Relaxed structures: NaAlP2Se6

One point defect at a time was put into a sheet of NaAlP2Se6: Na vacancy; Al-on-Na antisite; Al vacancy. The perfect cell has 40 atoms. Its lattice was held, and the atoms relaxed.

A sheet of NaAlP2Se6, relaxed in r2SCAN:
40
Lattice="12.9102 -0.0081 0 -6.4481 11.1847 0 0 0 16.5341" pbc="T T F"
Se 1.126 2.144 6.552
Se 7.581 2.139 6.552
Se 4.528 3.547 6.552
Se -1.927 3.551 6.552
Se 0.818 5.491 6.552
Se 7.273 5.487 6.552
Se -2.098 7.736 6.552
Se 4.357 7.732 6.552
Se -5.151 9.144 6.552
Se 1.304 9.14 6.552
Se -2.406 11.084 6.552
Se 4.049 11.079 6.552
P 3.232 1.863 7.157
P 9.687 1.859 7.157
P 0.008 7.456 7.157
P 6.463 7.451 7.157
Na 0.003 0.002 8.267
Na 6.458 -0.002 8.267
Al 0.006 3.729 8.267
Al 6.461 3.725 8.267
Na -3.221 5.594 8.267
Na 3.234 5.59 8.267
Al -3.219 9.321 8.267
Al 3.237 9.317 8.267
P 3.232 1.863 9.377
P 9.687 1.859 9.377
P 0.008 7.456 9.377
P 6.463 7.451 9.377
Se -1.117 2.145 9.982
Se 5.339 2.141 9.982
Se 1.938 3.549 9.982
Se 8.393 3.545 9.982
Se -0.805 5.492 9.982
Se 5.65 5.488 9.982
Se -4.341 7.737 9.982
Se 2.115 7.733 9.982
Se -1.286 9.141 9.982
Se 5.169 9.137 9.982
Se -4.029 11.085 9.982
Se 2.426 11.081 9.982

A sheet of NaAlP2Se6, relaxed in PBEsol:
40
Lattice="12.8124 -0.0081 0 -6.3992 11.0999 0 0 0 16.5341" pbc="T T F"
Se 7.502 2.147 6.543
Se 1.096 2.151 6.543
Se -1.882 3.531 6.543
Se 4.524 3.527 6.543
Se 0.802 5.42 6.543
Se 7.208 5.416 6.543
Se -2.104 7.701 6.543
Se 4.303 7.697 6.543
Se -5.081 9.081 6.543
Se 1.325 9.077 6.543
Se -2.397 10.97 6.543
Se 4.009 10.966 6.543
P 3.207 1.849 7.154
P 9.614 1.845 7.154
P 0.008 7.399 7.154
P 6.414 7.395 7.154
Na 0.003 0.002 8.267
Na 6.409 -0.002 8.267
Al 0.005 3.7 8.267
Al 6.412 3.696 8.267
Na 3.21 5.548 8.267
Na -3.196 5.552 8.267
Al 3.212 9.246 8.267
Al -3.194 9.25 8.267
P 3.207 1.849 9.38
P 9.614 1.845 9.38
P 0.008 7.399 9.38
P 6.414 7.395 9.38
Se 5.319 2.148 9.991
Se -1.087 2.152 9.991
Se 1.892 3.528 9.991
Se 8.299 3.524 9.991
Se -0.789 5.421 9.991
Se 5.617 5.417 9.991
Se -4.287 7.702 9.991
Se 2.12 7.698 9.991
Se -1.307 9.078 9.991
Se 5.099 9.074 9.991
Se -3.989 10.971 9.991
Se 2.418 10.967 9.991

A neutral Na vacancy in a sheet of NaAlP2Se6, 40-atom cell, relaxed in r2SCAN:
39
Lattice="12.9102 -0.0081 0 -6.4481 11.1847 0 0 0 16.5341" pbc="T T F"
Se 0.807 5.483 6.546
Se -2.101 7.75 6.546
Se 1.317 9.134 6.546
Se 1.115 2.099 6.568
Se 7.588 2.135 6.551
Se -1.925 3.548 6.552
Se 4.52 3.543 6.551
Se 7.274 5.496 6.551
Se 4.359 7.736 6.552
Se -5.185 9.175 6.568
Se -2.41 11.083 6.552
Se 4.093 11.092 6.568
P 3.217 1.855 7.158
P 9.701 1.85 7.158
P 0.008 7.456 7.155
P 6.464 7.468 7.158
Al 0.005 3.672 8.267
Al 6.461 3.725 8.267
Na -3.209 5.601 8.267
Na 3.222 5.597 8.267
Al -3.268 9.349 8.267
Al 3.286 9.345 8.267
Na 0.01 11.168 8.267
P 3.218 1.854 9.376
P 9.702 1.851 9.376
P 0.008 7.456 9.379
P 6.462 7.468 9.376
Se -1.106 2.1 9.966
Se 5.331 2.136 9.983
Se 1.936 3.545 9.982
Se 8.401 3.541 9.983
Se -0.794 5.484 9.988
Se 5.65 5.497 9.983
Se -4.343 7.741 9.982
Se 2.117 7.747 9.988
Se -1.299 9.136 9.988
Se 5.202 9.169 9.966
Se -4.073 11.098 9.966
Se 2.43 11.08 9.982

A neutral Na vacancy in a sheet of NaAlP2Se6, 40-atom cell, relaxed in PBEsol:
39
Lattice="12.8124 -0.0081 0 -6.3992 11.0999 0 0 0 16.5341" pbc="T T F"
Se 7.508 2.145 6.541
Se -1.881 3.531 6.544
Se 4.52 3.523 6.541
Se 0.787 5.408 6.536
Se 7.208 5.422 6.541
Se -2.106 7.72 6.536
Se 4.302 7.698 6.544
Se 1.343 9.07 6.536
Se -2.398 10.969 6.544
Se 1.087 2.114 6.558
Se -5.109 9.107 6.558
Se 4.045 10.976 6.558
P 3.195 1.84 7.155
P 9.627 1.838 7.155
P 0.008 7.399 7.152
P 6.413 7.41 7.155
Al 0.005 3.645 8.267
Al 6.412 3.696 8.267
Na -3.185 5.558 8.267
Na 3.199 5.554 8.267
Al -3.242 9.278 8.267
Al 3.26 9.274 8.267
Na 0.01 11.085 8.267
P 3.194 1.842 9.379
P 9.626 1.836 9.379
P 0.008 7.399 9.382
P 6.415 7.41 9.379
Se -1.078 2.115 9.977
Se 5.314 2.146 9.993
Se 1.892 3.528 9.99
Se 8.303 3.521 9.993
Se -0.774 5.409 9.999
Se 5.618 5.423 9.993
Se -4.286 7.703 9.99
Se 2.123 7.717 9.999
Se -1.325 9.071 9.999
Se 5.127 9.1 9.977
Se -4.025 10.982 9.977
Se 2.418 10.966 9.99

A neutral Al-on-Na antisite in a sheet of NaAlP2Se6, 40-atom cell, relaxed in r2SCAN:
40
Lattice="12.9102 -0.0081 0 -6.4481 11.1847 0 0 0 16.5341" pbc="T T F"
Se 7.651 2.119 6.533
Se 4.475 3.497 6.533
Se 7.256 5.558 6.533
Se -1.934 3.613 6.586
Se 0.838 5.474 6.565
Se -2.123 7.727 6.565
Se 4.306 7.695 6.586
Se 1.309 9.165 6.565
Se -2.349 11.058 6.586
Se 0.973 1.868 6.707
Se -5.314 9.414 6.707
Se 4.365 11.085 6.707
P 0.008 7.456 7.148
P 3.236 1.812 7.161
P 9.729 1.888 7.161
P 6.417 7.474 7.161
Al 0.003 0.002 8.267
Na 6.458 0.03 8.267
Al 0.006 3.725 8.267
Al 6.461 3.725 8.267
Na 3.262 5.574 8.267
Na 9.662 5.57 8.267
Al -3.221 9.323 8.267
Al 3.239 9.319 8.267
P 9.683 1.808 9.373
P 3.19 1.892 9.373
P 0.008 7.456 9.386
P 6.509 7.474 9.373
Se -0.964 1.869 9.827
Se 5.332 9.407 9.827
Se -4.344 11.09 9.827
Se 1.945 3.611 9.948
Se -4.29 7.701 9.948
Se 2.369 11.055 9.948
Se 5.269 2.12 10.001
Se 8.446 3.494 10.001
Se -0.825 5.475 9.969
Se 5.667 5.559 10.001
Se 2.139 7.724 9.969
Se -1.291 9.167 9.969

A neutral Al-on-Na antisite in a sheet of NaAlP2Se6, 40-atom cell, relaxed in PBEsol:
40
Lattice="12.8124 -0.0081 0 -6.3992 11.0999 0 0 0 16.5341" pbc="T T F"
Se 7.561 2.135 6.529
Se 4.484 3.482 6.529
Se 7.189 5.473 6.529
Se -1.892 3.596 6.573
Se 0.822 5.401 6.559
Se -2.13 7.694 6.559
Se 4.251 7.655 6.573
Se 1.332 9.103 6.559
Se -2.336 10.946 6.573
Se 0.958 1.858 6.699
Se -5.266 9.347 6.699
Se 4.331 10.992 6.699
P 0.008 7.399 7.143
P 3.216 1.798 7.16
P 9.654 1.878 7.16
P 6.365 7.413 7.16
Al 0.003 0.002 8.267
Na 6.409 0.028 8.267
Al 0.005 3.689 8.267
Al 6.412 3.696 8.267
Na 3.236 5.533 8.267
Na 9.59 5.529 8.267
Al -3.204 9.256 8.267
Al 3.222 9.252 8.267
P 9.605 1.793 9.374
P 3.167 1.882 9.374
P 0.008 7.399 9.391
P 6.463 7.413 9.374
Se -0.949 1.859 9.835
Se 5.284 9.34 9.835
Se -4.311 10.998 9.835
Se 5.26 2.136 10.005
Se 8.339 3.479 10.005
Se 1.903 3.594 9.961
Se -0.808 5.402 9.975
Se 5.636 5.474 10.005
Se -4.235 7.66 9.961
Se 2.146 7.691 9.975
Se -1.314 9.105 9.975
Se 2.356 10.943 9.961

A neutral Al vacancy in a sheet of NaAlP2Se6, 40-atom cell, spin-polarized, relaxed in r2SCAN:
39
Lattice="12.9102 -0.0081 0 -6.4481 11.1847 0 0 0 16.5341" pbc="T T F"
Se 1.216 2.154 6.431
Se -1.963 3.468 6.431
Se 0.764 5.564 6.431
Se 7.581 2.142 6.545
Se 1.305 9.138 6.545
Se -2.408 11.083 6.545
Se 4.548 3.567 6.566
Se 7.328 5.507 6.567
Se -2.126 7.743 6.566
Se 4.346 7.675 6.567
Se -5.196 9.181 6.567
Se 4.056 11.052 6.566
P 9.692 1.839 7.15
P 3.246 1.878 7.15
P -0.012 7.461 7.15
P 6.463 7.451 7.161
Na 6.458 -0.002 8.267
Na 0.003 0.181 8.267
Al 6.461 3.752 8.267
Na -3.066 5.504 8.267
Na 3.079 5.501 8.267
Al -3.242 9.307 8.267
Al 3.26 9.303 8.267
P 3.226 1.843 9.384
P 9.673 1.874 9.384
P 0.028 7.461 9.384
P 6.463 7.451 9.373
Se 5.338 2.143 9.99
Se 8.373 3.565 9.968
Se 5.595 5.508 9.967
Se -4.33 7.68 9.967
Se 2.142 7.741 9.968
Se -1.287 9.14 9.99
Se 5.214 9.175 9.967
Se -4.036 11.057 9.968
Se 2.428 11.08 9.99
Se -1.207 2.156 10.103
Se 1.974 3.465 10.103
Se -0.75 5.565 10.103

A neutral Al vacancy in a sheet of NaAlP2Se6, 40-atom cell, spin-polarized, relaxed in PBEsol (doubtful):
39
Lattice="12.8124 -0.0081 0 -6.3992 11.0999 0 0 0 16.5341" pbc="T T F"
Se 7.513 2.175 6.5
Se 4.57 3.533 6.55
Se -2.132 7.737 6.55
Se 1.344 9.053 6.5
Se 3.992 10.923 6.55
Se -2.427 10.965 6.5
Se 7.255 5.433 6.553
Se 4.295 7.647 6.553
Se -5.12 9.113 6.553
Se 1.139 2.337 6.721
Se -1.742 3.401 6.721
Se 0.62 5.364 6.721
P 9.593 1.801 7.16
P 3.256 1.853 7.16
P -0.02 7.44 7.16
P 6.414 7.395 7.157
Na 6.409 -0.002 8.267
Na 0.003 0.109 8.267
Al 6.412 3.726 8.267
Na -3.104 5.498 8.267
Na 3.117 5.494 8.267
Al -3.22 9.235 8.267
Al 3.238 9.231 8.267
P 3.228 1.805 9.374
P 9.565 1.849 9.374
P 0.036 7.44 9.374
P 6.414 7.395 9.377
Se -1.13 2.338 9.813
Se 1.753 3.399 9.813
Se -0.607 5.364 9.813
Se 5.309 2.177 10.034
Se 8.253 3.531 9.984
Se 5.57 5.434 9.981
Se -4.279 7.653 9.981
Se 2.148 7.734 9.984
Se -1.326 9.055 10.034
Se 5.138 9.106 9.981
Se -3.972 10.928 9.984
Se 2.448 10.962 10.034
